Computed properties of Cd2Zn3S4Se (I-4m2)

Cd2Zn3S4Se was modelled from Mg2Zn3S4Se (I-4m2; itself a constructed crystal) by replacing Mg by Cd.

We optimised the atoms and lattice with plane-wave r2SCAN in our DFT code, keeping the symmetry. For comparison we relaxed it with the hybrid HSE06 (our DFT code).

Computing times, on virtual CPUs of a shared AMD EPYC server
Method | k-points | One run
r2SCAN (our DFT code) | 7×7×7 | 2.2 min on 1 CPU
r2SCAN+D4 (our DFT code) | 7×7×7 | 1.7 min on 1 CPU
TASK (VASP) | 7×7×7 | not given
PBE0+SOC (our DFT code) | 4×4×4 | 3.1 min on 16 CPUs
HSE06 (our DFT code) | 4×4×4 | 2.1 min on 2 CPUs
One run is the wall time to compute the 10-atom cell from scratch, at fixed geometry with those k-points, plus any analysis of its bands, orbitals and charges, which differs between methods. Semilocal runs correct the energies, forces and stresses of PBE0+SOC (our DFT code) and HSE06 (our DFT code) for a coarse k-mesh, and a single run's time leaves them out.

The formation energy's elemental references include the S8 molecule. For the thermal conductivity, force constants were fitted to randomly displaced supercells, with k-meshes of their own, for the phonons' Boltzmann equation with three-phonon, four-phonon and isotope scattering. The crystal is perfect, ordered and at its 0 K volume, and conduction and scattering by electrons are left out. With r2SCAN or PBEsol, half of about 90 measured crystals came within a fifth and nine in ten within a factor of 2, not counting the softest and most anharmonic, for which no value is given. A random alloy can conduct several times less than an ordered one, and tens of times less if its masses differ widely. A learned potential lacks long-range dipole forces, and is typically 10 to 25% from DFT. The HSE06 k-mesh is coarse, which can put its gap about 0.05 eV off.

The crystal is tetragonal (I-4m2). Its primitive cell in JSON:
{"lattice_angstrom": [[0.0, -3.9575, 0.0], [-3.9575, 0.0, 0.0], [1.9788, -1.9788, -14.2577]], "species": ["Cd", "Cd", "S", "S", "S", "S", "Zn", "Zn", "Zn", "Se"], "fractional": [[0.1901, 0.8099, 0.6198], [0.8099, 0.1901, 0.3802], [0.045, 0.455, 0.91], [0.455, 0.045, 0.09], [0.6348, 0.8652, 0.7304], [0.8652, 0.6348, 0.2696], [0.0, 0.0, 0.0], [0.41, 0.59, 0.18], [0.59, 0.41, 0.82], [0.25, 0.25, 0.5]]}

Property | Method and value
Band gap (eV) | r2SCAN gives 1.76, HSE06 gives 2.28
Formation energy (eV/atom) | r2SCAN gives −0.888, HSE06 gives −0.868
Volume per atom (Å³) | r2SCAN gives 22.33, HSE06 gives 22.64
Mean lattice thermal conductivity at 300 K (W/(m K)) | r2SCAN gives 5.7

In r2SCAN the gap is direct; the valence edge is mainly Se p and S p; the conduction edge is mainly Cd s, Zn s and S s. PBE0 typically makes a semiconductor's gap 0.5 eV too wide. The hybrid PBE0+SOC in our DFT code disagrees on the band gap, giving 2.86 eV.

At 0 K, r2SCAN finds no imaginary vibration at the zone centre.